Relaxed structures: amorphous SiO2/HfO2 with an oxide layer of 50% Li and 50% Mo

Each slab has the added oxide between SiO2 below and HfO2 above. Learned potentials melted, quenched and relaxed it. DFT then relaxed only its middle, for up to 12 steps.

A slab (Hf24Li4Mo4O110Si24), relaxed in r2SCAN:
166
Lattice="10.5 0 0 0 10.5 0 0 0 29" pbc="T T F"
O 1.498 8.148 5.1
O 4.139 8.991 5.23
O 9.318 9.075 5.202
O 3.448 6.298 5.52
O 6.758 9.815 5.469
Si 2.994 7.885 5.703
Si 0.307 8.926 5.891
O 0.81 10.486 5.994
Si 8.231 9.89 6.128
Si 5.265 9.789 6.156
O 5.073 0.924 6.33
O 8.931 0.849 6.52
O 4.364 3.748 6.561
O 0.397 2.699 6.772
Si 3.603 5.219 6.781
Si 0.012 1.104 6.883
Si 4.455 2.186 7.167
O 2.082 4.79 7.211
O 2.825 8.132 7.311
O 10.45 8.149 7.309
O 2.952 1.601 7.366
O 5.263 8.869 7.533
O 8.076 9.159 7.561
Si 1.056 3.74 7.881
O 4.382 6.175 7.888
O 8.307 6.559 7.98
Si 9.045 8.014 8.139
Si 4.171 7.804 8.169
O 0.596 0.721 8.381
O 5.297 2.321 8.566
Si 2.056 1.378 8.699
O 6.665 4.502 8.681
O 10.365 4.466 8.687
O 1.792 2.923 9.106
Si 7.525 5.717 9.163
Li 0.568 9.666 9.516
O 2.904 0.402 9.605
Si 6.08 3.264 9.657
O 3.872 8.024 9.744
O 9.435 8.472 9.656
O 6.598 6.778 9.948
Si 10.121 4.968 10.247
O 7.268 2.267 10.25
O 8.52 5.084 10.286
O 0.049 6.495 10.707
O 5.203 3.858 10.817
O 1.036 0.202 11.143
Li 3.47 3.589 11.118
Si 2.669 0.537 11.236
Si 9.601 7.753 11.151
O 0.311 4.002 11.34
O 8.898 0.497 11.364
Si 3.974 8.266 11.368
Si 7.61 1.492 11.633
Si 6.681 6.985 11.561
O 2.916 1.982 11.746
O 3.539 9.773 11.748
O 8.183 7.5 11.841
O 5.504 8.04 11.829
O 10.285 8.829 12.117
Si 10.241 10.464 12.107
O 6.37 0.612 12.219
O 2.989 7.311 12.216
O 6.514 5.668 12.483
O 8.028 2.538 12.786
O 3.702 4.969 12.945
Si 0.426 4.31 12.966
O 1.253 5.652 13.175
Si 2.724 6.256 13.435
O 10.44 0.674 13.494
Li 3.007 2.41 13.549
Mo 5.428 4.545 13.522
O 9.441 4.541 13.508
O 5.247 2.84 13.587
O 1.085 3.028 13.743
Mo 5.432 0.36 13.874
O 3.773 0.776 13.922
Si 8.5 3.363 14.095
O 5.479 9.156 14.26
Si 0.338 1.794 14.609
O 7.247 4.012 14.832
O 2.974 6.65 14.942
O 9.389 2.408 15.08
O 5.22 5.287 15.062
O 0.356 9.085 15.237
O 6.268 0.923 15.321
O 1.315 1.206 15.677
O 9.627 6.518 15.671
O 7.716 8.663 15.658
Mo 9.439 8.176 15.984
O 3.823 9.952 16.211
Hf 5.735 9.307 16.489
Hf 1.9 9.878 16.483
Li 7.517 1.219 16.785
Hf 6.498 4.441 16.8
Hf 3.063 6.321 17.049
O 1.947 7.991 17.388
O 1.702 5.04 17.517
O 4.914 7.837 17.494
O 4.714 4.938 17.55
O 7.159 2.814 17.661
O 9.793 8.549 17.66
O 7.625 5.513 17.845
O 6.966 10.207 17.77
O 1.193 10.334 18.291
O 4.289 10.322 18.762
O 0.604 2.659 18.893
O 4.349 2.674 18.927
O 3.276 6.476 19.122
Hf 0.797 8.203 19.207
Hf 0.854 4.577 19.287
O 7.999 7.881 19.271
O 0.002 6.443 19.413
O 8.966 1.13 19.468
Hf 4.445 8.143 19.495
Hf 7.726 2.686 19.597
Hf 4.412 4.834 19.617
Hf 7.806 9.817 19.563
Hf 0.605 0.957 19.783
Hf 7.715 6.084 19.758
Mo 4.344 1.189 19.857
O 5.722 6.516 19.878
O 9.2 4.098 20.076
O 6.242 1.341 20.166
O 6.29 4.082 20.186
O 2.586 4.171 20.235
O 2.562 8.759 20.196
O 9.902 9.391 20.184
O 6.022 9.167 20.288
O 2.61 1.296 20.369
O 0.845 0.062 21.831
O 4.33 0.054 21.826
O 7.849 0.057 21.831
O 0.846 5.311 21.826
O 4.346 5.307 21.829
O 7.827 5.31 21.831
O 0.84 2.788 22.029
O 4.339 2.778 22.012
O 7.834 2.784 22.018
O 0.845 8.034 22.018
O 4.343 8.03 22.02
O 7.846 8.034 22.028
Hf 2.592 3.901 22.309
Hf 6.085 3.903 22.314
Hf 9.587 3.899 22.311
Hf 6.092 9.145 22.31
Hf 2.593 9.152 22.311
Hf 9.596 9.153 22.317
Hf 0.841 1.315 23.415
Hf 4.337 1.314 23.407
Hf 7.837 1.317 23.409
Hf 0.844 6.567 23.409
Hf 4.342 6.564 23.413
Hf 7.841 6.563 23.415
O 2.588 0.023 23.787
O 6.087 0.023 23.773
O 9.594 0.025 23.788
O 2.594 2.466 23.838
O 6.084 2.464 23.838
O 9.583 2.465 23.837
O 2.594 5.274 23.781
O 6.087 5.272 23.791
O 9.589 5.274 23.777
O 2.592 7.716 23.839
O 6.091 7.714 23.84
O 9.597 7.714 23.84

A slab (Hf24Li4Mo4O110Si24), relaxed in r2SCAN:
166
Lattice="10.5 0 0 0 10.5 0 0 0 29" pbc="T T F"
O 9.98 6.447 5.085
O 8.835 9.25 5.106
O 1.002 4.284 5.431
O 8.344 1.584 5.513
Si 9.176 7.733 5.724
O 3.7 4.014 5.849
O 8.813 4.104 5.827
O 4.013 0.08 5.887
Si 10.143 5.045 5.926
O 7.734 7.048 5.916
O 5.351 8.254 5.88
Si 8.335 0.041 6.035
O 2.123 1.965 5.952
O 6.27 3.27 6.097
Si 7.845 2.907 6.348
Si 2.203 3.553 6.257
O 1.362 9.98 6.311
O 6.756 10.362 6.374
Si 2.582 0.539 6.539
O 5.545 5.747 6.467
Si 5.262 9.753 6.503
Si 6.294 7.138 6.597
Si 5.084 4.227 6.665
O 10.095 8.07 7.021
O 9.394 0.018 7.29
Si 0.196 9.522 7.376
O 10.331 5.324 7.528
O 1.98 3.914 7.845
O 7.871 2.614 7.963
O 2.798 0.661 8.139
O 6.611 7.559 8.144
O 4.989 9.603 8.09
O 4.756 4.007 8.235
Si 0.583 4.335 8.575
O 10.26 2.956 8.748
O 0.914 9.46 8.825
Si 6.061 8.784 9.044
Si 8.778 2.649 9.307
Si 2.236 10.205 9.326
O 3.012 8.859 9.748
O 7.142 9.696 9.824
Si 4.922 4 9.867
O 8.623 1.208 9.983
O 0.736 5.067 9.999
O 5.382 7.914 10.213
O 4.653 2.384 10.322
O 6.267 4.637 10.308
Li 7.118 6.198 10.276
O 1.979 0.655 10.567
O 8.575 3.655 10.562
O 3.722 4.931 10.575
Si 7.655 0.316 10.897
Si 4.086 8.578 10.896
Si 4.759 1.202 11.435
O 4.491 10.074 11.361
O 1.591 3.079 11.456
Si 0.971 4.561 11.528
O 6.41 1.08 11.648
O 8.356 6.905 11.592
Li 9.735 8.13 11.684
Si 1.95 1.583 11.877
Si 3.503 5.774 11.943
O 3.621 7.438 11.911
O 8.731 10.265 12.038
Si 8.727 3.76 12.176
O 1.931 5.582 12.301
O 10.129 4.528 12.412
O 3.495 1.561 12.471
O 0.686 0.988 12.719
O 8.82 2.268 12.828
O 0.739 8.306 12.911
Si 9.588 0.845 13.026
O 7.62 4.689 12.956
Si 7.821 6.364 12.982
O 4.411 5.336 13.193
O 6.31 7.083 13.198
Li 5.595 4.094 14.034
O 8.571 6.852 14.314
Mo 1.527 8.131 14.447
Li 8.4 8.943 14.441
O 9.455 0.149 14.47
Mo 5.009 6.878 14.484
O 3.094 7.215 14.501
O 1.72 9.774 15.144
O 5.234 2.587 15.203
O 0.442 2.395 15.287
O 5.263 8.438 15.336
O 5.561 5.663 15.506
O 0.463 7.302 15.509
O 9.655 4.75 16.029
Hf 0.256 0.46 16.073
O 8.385 8.685 16.239
O 1.886 4.538 16.343
Hf 9.002 6.746 16.366
Mo 0.463 3.678 16.567
O 6.39 0.39 16.811
Mo 5.29 1.976 16.802
O 3.961 0.516 16.941
O 9.205 1.304 17.266
Hf 4.928 9.184 17.329
O 1.286 1.566 17.503
O 7.448 6.355 17.453
O 4.019 7.432 17.489
O 10.459 9.511 17.459
O 6.6 2.868 17.634
Hf 8.079 10.035 17.612
O 3.921 2.752 17.868
O 10.255 6.704 18.068
O 6.625 8.781 18.371
O 0.065 3.75 18.472
Hf 2.775 0.9 18.732
O 3.606 9.517 18.9
Hf 10.186 1.535 19.085
O 2.618 5.467 19.29
Hf 6.99 6.803 19.3
Hf 3.401 7.387 19.33
O 5.632 5.011 19.354
Hf 10.469 8.866 19.42
O 8.992 10.33 19.417
O 1.124 0.085 19.606
Hf 6.995 3.53 19.591
Hf 3.745 3.91 19.599
Hf 10.294 5.554 19.612
O 8.371 5.116 19.677
O 2.193 2.465 19.938
O 8.681 2.426 20.037
O 1.468 7.635 20.039
O 8.884 7.564 20.036
O 5.299 2.488 20.091
O 5.216 7.436 20.105
O 3.494 3.754 21.689
O 6.999 3.759 21.691
O 10.496 3.755 21.686
O 0 9.005 21.698
O 3.509 9.008 21.697
O 7.005 9.009 21.701
O 0.001 1.231 21.88
O 3.5 1.232 21.887
O 7.001 1.235 21.893
O 0.001 6.484 21.884
O 3.5 6.485 21.884
O 7 6.485 21.891
Hf 1.749 2.349 22.171
Hf 5.249 2.35 22.177
Hf 8.752 2.35 22.174
Hf 1.751 7.6 22.179
Hf 5.252 7.601 22.183
Hf 8.752 7.604 22.184
Hf 3.497 5.014 23.27
Hf 6.999 5.015 23.275
Hf 10.498 5.014 23.269
Hf 0.003 10.268 23.276
Hf 3.502 10.266 23.278
Hf 7.002 10.267 23.282
O 1.747 3.725 23.639
O 5.248 3.724 23.645
O 8.749 3.726 23.643
O 1.754 8.976 23.648
O 1.749 0.918 23.702
O 5.249 0.917 23.707
O 8.755 0.918 23.704
O 1.749 6.164 23.7
O 5.246 6.164 23.706
O 8.751 6.165 23.704
O 5.252 8.978 23.653
O 8.752 8.977 23.656

A slab (Hf24Li4Mo4O110Si24), relaxed in r2SCAN:
166
Lattice="10.5 0 0 0 10.5 0 0 0 29" pbc="T T F"
O 6.786 10.088 5.179
O 1.712 0.873 5.308
O 9.535 0.22 5.385
O 4.285 0.281 5.372
O 4.627 8.132 5.439
O 7.779 2.079 5.739
O 3.583 2.873 5.731
O 4.343 5.45 5.686
O 2.183 6.984 5.754
Si 5.308 9.598 5.79
Si 8.001 0.454 5.917
Si 3.167 1.306 5.94
Si 0.483 0.132 6.119
O 9.868 6.897 6.064
Si 3.774 6.914 6.15
O 8.024 4.979 6.33
O 0.832 9.074 6.393
Si 4.42 4.039 6.514
Si 0.841 7.464 6.542
Si 7.532 3.424 6.662
O 5.934 3.531 6.721
Si 8.569 6.41 6.953
O 7.524 7.674 7.195
O 5.565 9.463 7.387
O 7.997 10.326 7.446
O 3.092 1.121 7.545
O 0.487 0.898 7.566
O 3.866 6.94 7.795
Si 7.041 9.083 7.949
O 8.294 2.97 8.014
O 3.903 4.361 8.028
O 1.005 6.893 8.066
Si 1.804 0.98 8.511
O 9.058 6.115 8.463
Si 3.947 5.738 8.901
Si 10.331 6.758 9.183
Li 4.94 1.429 9.348
O 1.889 2.426 9.335
Si 8.046 2.438 9.549
O 6.861 8.994 9.534
O 1.928 10.324 9.551
O 6.615 1.842 9.709
O 5.366 5.858 9.728
O 9.84 8.177 9.839
O 9.296 1.449 10.065
O 2.836 5.818 10.066
O 0.225 5.775 10.393
O 8.345 3.765 10.498
Si 2.304 2.266 10.875
O 3.642 1.302 11.042
Si 6.579 9.086 11.114
Li 1.887 9.537 11.14
Si 5.644 6.208 11.288
Si 10.069 1.114 11.435
Si 9.575 8.675 11.363
O 2.85 3.638 11.515
Si 2.913 5.227 11.584
O 5.683 7.812 11.58
O 10.429 10.02 11.601
O 1.004 1.814 11.724
O 5.743 10.344 11.677
O 7.081 5.671 11.777
O 8.041 8.948 11.779
Si 8.135 4.447 11.91
Si 0.157 6.014 11.988
Si 4.197 0.209 12.121
O 4.364 5.693 12.184
O 10.216 7.533 12.331
O 3.338 9.423 12.361
O 1.686 5.79 12.498
O 9.54 4.999 12.562
O 9.162 1.5 12.71
O 7.529 3.447 13.034
O 4.189 1.085 13.522
Li 4.297 8.304 13.542
Mo 7.917 1.93 14.077
O 2.729 3.245 14.358
O 7.74 10.498 14.366
O 6.242 2.105 14.785
Mo 4.052 2.286 14.839
O 4.952 4.129 14.887
O 8.975 2.531 15.299
O 4.829 7.012 15.257
O 5.345 9.653 15.364
Si 6.939 9.957 15.664
Mo 4.889 5.433 16.05
O 3.419 1.506 16.299
O 7.379 8.509 16.338
O 2.731 8.353 16.447
Li 10.264 3.046 16.641
O 3.252 4.916 16.61
O 10.389 8.171 16.664
O 7.113 0.589 16.831
O 6.47 5.228 16.886
Hf 4.763 8.579 16.923
Mo 1.336 8.264 17.532
O 4.521 6.707 17.853
O 1.275 2.98 17.98
O 1.205 10.122 17.975
O 1.438 6.421 18.136
O 3.888 10.11 18.087
O 9.089 2.987 18.206
O 9.156 6.301 18.156
Hf 8.061 8.123 18.203
O 6.593 2.992 18.308
Hf 2.587 1.25 18.352
O 3.772 2.958 18.441
O 8.945 10.011 18.395
Hf 7.778 1.331 18.537
Hf 2.475 4.591 18.459
Hf 7.646 4.773 18.64
O 6.132 8.944 18.567
O 6.954 6.68 19.151
O 0.945 8.27 19.534
Hf 10.421 2.952 19.748
Hf 10.4 6.419 19.738
Hf 5.219 2.879 19.78
Hf 5.079 6.451 19.785
Hf 4.949 9.98 19.801
Hf 10.384 10.046 19.762
O 6.31 1.052 19.881
O 1.089 1.253 19.857
O 1.014 4.679 19.939
O 6.187 4.637 20.076
O 3.693 4.902 20.115
O 3.723 1.159 20.195
O 9.053 1.288 20.244
O 9.003 4.698 20.246
O 9.04 8.18 20.202
O 4.052 8.191 20.293
O 4.955 2.972 21.895
O 10.206 2.968 21.891
O 4.955 6.471 21.893
O 10.204 6.467 21.892
O 4.955 9.969 21.894
O 10.204 9.966 21.892
O 2.426 2.968 22.09
O 7.677 2.967 22.089
O 2.427 6.47 22.089
O 7.676 6.467 22.087
O 2.427 9.97 22.089
O 7.676 9.968 22.087
Hf 3.539 1.219 22.378
Hf 8.789 1.218 22.374
Hf 3.54 4.721 22.378
Hf 8.79 4.718 22.374
Hf 3.541 8.22 22.377
Hf 8.789 8.218 22.374
Hf 0.952 2.967 23.478
Hf 6.204 2.968 23.479
Hf 0.952 6.467 23.477
Hf 6.203 6.467 23.478
Hf 0.953 9.966 23.478
Hf 6.203 9.967 23.479
O 10.155 1.22 23.849
O 10.155 8.218 23.849
O 2.098 1.217 23.902
O 4.906 1.221 23.852
O 7.348 1.217 23.9
O 2.096 4.718 23.9
O 4.906 4.724 23.854
O 7.348 4.716 23.9
O 10.156 4.719 23.85
O 2.098 8.218 23.901
O 4.906 8.22 23.853
O 7.349 8.217 23.898

A slab (Hf24Li4Mo4O110Si24), relaxed in r2SCAN:
166
Lattice="10.5 0 0 0 10.5 0 0 0 29" pbc="T T F"
O 10.209 9.089 5.238
O 7.659 10.104 5.228
O 9.969 1.146 5.325
O 5.818 1.536 5.343
O 5.078 9.391 5.303
O 4.571 6.675 5.419
O 2.568 8.235 5.438
O 1.618 2.688 5.588
Si 6.171 0 5.804
O 4.926 4.071 5.79
O 2.42 5.132 5.83
Si 9.177 10.267 5.758
Si 4.148 8.184 5.893
O 7.561 3.459 5.978
Si 1.2 8.951 5.952
O 1.77 10.483 5.964
Si 0.911 1.338 6.095
Si 6.017 2.934 6.182
Si 4.015 5.354 6.207
Si 1.333 4.062 6.423
O 10.188 4.301 6.43
Si 8.727 3.839 7.067
O 0.701 8.116 7.256
O 6.209 0.022 7.434
O 9.097 10.41 7.399
O 4.386 8.223 7.515
O 0.667 1.459 7.694
O 5.759 2.565 7.753
O 4.184 5.686 7.816
O 1.819 3.884 7.945
O 8.077 5.046 7.928
O 8.884 2.545 8.04
Si 9.695 1.157 8.284
Si 5.887 1.155 8.544
Si 4.749 7.035 8.575
O 6.361 6.863 8.785
Si 0.97 7.788 8.791
O 1.414 6.266 8.959
O 4.484 0.218 9.148
O 2.161 8.942 9.142
Si 1.678 4.71 9.297
Si 7.265 5.542 9.253
O 9.686 0.744 9.807
O 6.786 1.317 9.843
O 10.304 8.184 9.839
Si 3.607 9.43 9.759
O 4.305 7.892 9.914
O 6.221 4.541 10.005
Li 8.388 7.885 10.01
O 0.456 4.003 10.071
O 3.041 4.561 10.138
O 8.373 5.997 10.319
O 3.49 2.137 11.175
O 3.322 9.928 11.326
Si 9.687 0.773 11.431
Si 6.79 1.372 11.489
Si 3.236 3.711 11.505
Si 10.442 8.332 11.545
Si 6.146 4.343 11.647
Si 0.303 3.71 11.665
O 8.152 0.651 11.933
O 10.317 2.187 11.885
O 8.953 7.704 11.852
O 10.469 9.934 11.869
Si 3.87 0.807 12.047
O 6.823 2.909 11.955
O 5.486 0.653 12.089
Si 8.573 6.034 12.124
O 4.595 4.316 12.161
O 9.797 4.859 12.178
O 1.11 7.503 12.191
O 1.816 3.861 12.297
O 7.014 5.494 12.347
Li 2.897 7.934 12.577
O 3.224 1.04 13.514
Li 0.396 6.107 13.486
O 8.865 6.309 13.796
O 7.069 8.662 13.888
O 3.705 6.987 14.055
O 9.789 1.71 14.72
O 1.571 5.284 14.706
Mo 8.29 7.835 14.723
O 9.713 8.822 14.95
Mo 3.474 1.512 15.36
Mo 2.796 6.301 15.377
O 5.15 1.507 15.483
Mo 8.696 1.78 16.017
O 2.834 3.071 15.952
O 2.704 0.189 16.24
O 7.705 0.315 16.168
O 7.908 3.389 16.193
O 1.89 7.62 16.17
O 7.691 7.241 16.283
Li 0.412 8.925 16.403
O 3.655 5.741 16.903
O 9.419 1.652 17.687
O 3.924 1.829 18.029
O 9.105 5.457 18.04
O 9.098 8.9 18.02
O 1.412 1.905 18.119
Hf 2.574 3.557 18.132
O 1.468 5.363 18.136
O 6.559 5.427 18.104
O 3.773 8.927 18.106
O 1.26 9.023 18.137
O 6.822 1.925 18.249
O 6.568 8.907 18.171
Hf 7.809 3.836 18.273
Hf 7.906 7.177 18.346
Hf 2.505 7.291 18.265
Hf 7.809 0.029 18.366
Hf 2.693 0.161 18.432
O 4.098 3.863 19.412
Hf 0.043 1.89 19.609
Hf 5.289 1.912 19.558
O 9.341 3.552 19.624
Hf 0.002 5.381 19.556
O 4.066 6.977 19.567
Hf 5.183 8.88 19.597
Hf 10.415 8.932 19.631
Hf 5.328 5.432 19.674
O 9.302 0.219 19.797
O 9.36 7.155 19.843
O 4.119 0.172 19.892
O 1.386 3.618 20.019
O 1.373 7.2 20.001
O 6.589 0.136 20.052
O 1.371 0.183 20.079
O 6.605 3.699 20.065
O 6.615 7.165 20.071
O 0.215 1.91 21.719
O 5.466 1.913 21.723
O 0.22 5.413 21.722
O 5.469 5.411 21.722
O 0.218 8.915 21.722
O 5.468 8.914 21.724
O 2.744 1.912 21.921
O 7.994 1.911 21.919
O 2.747 5.411 21.92
O 7.997 5.412 21.917
O 2.746 8.912 21.92
O 7.995 8.912 21.926
Hf 1.633 0.161 22.205
Hf 6.883 0.162 22.209
Hf 1.633 3.662 22.206
Hf 6.882 3.662 22.206
Hf 1.635 7.162 22.206
Hf 6.884 7.161 22.207
Hf 4.218 1.911 23.31
Hf 9.47 1.91 23.306
Hf 4.221 5.41 23.309
Hf 9.469 5.41 23.307
Hf 4.22 8.912 23.309
Hf 9.473 8.911 23.31
O 0.268 0.163 23.679
O 3.075 0.162 23.732
O 5.516 0.163 23.681
O 8.327 0.164 23.734
O 0.265 3.661 23.677
O 3.074 3.662 23.735
O 5.516 3.66 23.679
O 8.325 3.662 23.73
O 0.267 7.163 23.678
O 3.076 7.162 23.731
O 5.517 7.16 23.68
O 8.326 7.159 23.733

A slab (Hf24Li4Mo4O110Si24), relaxed in r2SCAN:
166
Lattice="10.5 0 0 0 10.5 0 0 0 30" pbc="T T F"
O 7.376 3.233 5.38
O 6.539 0.26 5.788
Si 7.037 1.801 6.165
O 9.09 5.178 6.28
O 6.461 5.6 6.334
Si 7.638 4.477 6.421
O 8.537 1.467 6.693
O 10.352 9.984 6.749
O 4.227 7.091 6.793
O 5.668 2.308 6.905
O 6.605 8.215 6.852
O 0.634 2.072 6.973
O 10.481 7.232 7.008
Si 6.073 9.755 7.004
O 4.453 9.65 7.141
Si 5.798 6.813 7.163
Si 9.944 0.983 7.279
O 2.06 8.692 7.275
O 3.15 3.108 7.37
O 0.946 4.693 7.381
Si 10.15 5.696 7.405
Si 0.469 8.68 7.525
Si 3.575 8.362 7.611
Si 1.544 3.213 7.711
O 7.687 3.846 7.919
Si 4.573 2.698 8.03
O 6.627 10.364 8.42
O 5.784 6.479 8.77
O 9.738 0.863 8.88
O 5.279 3.87 8.945
O 9.519 5.755 8.898
O 4.537 1.378 8.986
O 0.088 8.867 9.107
O 3.736 7.984 9.2
O 1.504 2.949 9.298
Si 6.876 3.673 9.303
Si 5.978 0.838 9.552
O 6.971 2.125 9.707
Si 4.865 7.143 9.933
Si 10.276 10.252 9.918
O 1.237 0.363 10.354
O 7.636 4.59 10.38
Si 8.867 5.641 10.375
Si 1.499 1.962 10.599
O 5.855 8.082 10.774
O 6.316 0.139 10.989
O 4.139 6.195 11.008
O 8.213 6.996 10.997
O 9.061 10.076 10.974
O 2.885 2.198 11.43
O 0.203 2.349 11.511
O 10.062 5.348 11.476
Si 6.932 7.537 11.834
Si 7.695 10.352 11.825
O 0.37 8.041 12.209
Si 4.564 5.808 12.525
O 4.237 4.24 12.567
O 7.438 8.887 12.622
O 6.135 6.38 12.717
Si 3.181 3.028 12.821
O 8.021 0.967 12.923
Mo 10.435 6.564 12.88
Si 0.408 2.56 13.103
O 1.663 3.587 13.196
O 6.991 3.488 13.257
Si 7.997 2.414 13.736
O 3.754 6.51 13.741
O 0.899 1.146 13.799
O 9.545 3.01 13.782
O 8.997 6.841 13.803
O 3.729 2.17 14.048
O 1.212 6.166 14.11
Li 6.652 4.811 14.419
Li 8.38 8.567 14.357
O 3.031 9.937 14.579
O 5.816 10.085 14.739
Si 2.674 6.038 14.905
Mo 1.723 0.314 15.235
O 7.711 1.92 15.308
O 2.866 4.539 15.37
O 0.847 9.225 15.586
Li 3.929 8.666 15.715
O 8.37 9.833 15.755
Mo 6.818 0.275 15.905
Hf 3.989 2.998 15.902
O 5.529 4.262 15.942
O 8.04 4.811 15.861
O 2.785 7.089 16.114
O 2.617 1.318 16.44
O 0.068 0.831 16.573
O 5.693 1.734 16.64
O 9.187 7.503 16.56
O 0.24 5.105 16.701
Mo 9.181 5.729 16.859
Hf 6.887 3.327 17.107
Hf 10.06 9.309 17.127
O 6.383 9.9 17.48
O 3.917 8.98 17.632
O 8.639 2.769 17.868
O 3.541 3.254 17.885
Hf 2.631 7.347 18.157
Hf 10.134 1.649 18.312
O 0.845 8.356 18.425
O 8.489 5.464 18.508
Si 5.072 9.742 18.478
O 9.028 10.423 18.541
O 1.356 0.38 18.783
O 2.105 5.499 18.776
O 4.534 6.506 18.793
O 4.618 0.732 18.916
O 6.041 3.637 18.909
Hf 2.848 1.684 19.135
O 0.863 2.905 19.339
Hf 4.296 4.538 19.258
O 5.689 8.861 19.7
Li 5.87 1.813 20.043
O 8.597 7.946 19.976
O 2.898 8.195 20.126
O 3.212 3.227 20.398
Hf 1.482 4.509 20.388
Hf 8.377 6.125 20.382
Hf 1.461 9.625 20.366
Hf 8.306 9.866 20.399
Hf 4.721 7.388 20.634
O 10.134 0.069 20.897
O 2.815 0.455 20.857
O 6.87 0.541 20.892
O 10.244 5.53 20.876
O 6.441 6.08 20.879
O 3.345 5.686 20.963
O 1.394 4.27 22.549
O 4.888 4.271 22.547
O 8.391 4.275 22.543
O 1.389 9.521 22.546
O 4.897 9.522 22.544
O 8.387 9.523 22.546
O 1.39 1.546 22.745
O 4.893 1.546 22.739
O 8.391 1.551 22.73
O 1.393 6.795 22.741
O 4.891 6.798 22.737
O 8.39 6.798 22.738
Hf 3.14 0.433 23.029
Hf 6.643 0.43 23.028
Hf 10.138 0.433 23.029
Hf 3.142 5.681 23.033
Hf 6.64 5.683 23.028
Hf 10.141 5.684 23.029
Hf 1.391 3.019 24.133
Hf 4.893 3.015 24.13
Hf 8.391 3.017 24.125
Hf 1.391 8.267 24.129
Hf 4.892 8.267 24.128
Hf 8.39 8.268 24.13
O 3.14 4.309 24.507
O 6.639 4.308 24.499
O 10.139 4.311 24.5
O 3.141 9.56 24.497
O 6.64 9.559 24.504
O 10.136 9.56 24.501
O 3.143 1.868 24.556
O 6.645 1.866 24.553
O 10.136 1.869 24.556
O 3.143 7.119 24.556
O 6.639 7.117 24.555
O 10.141 7.119 24.555
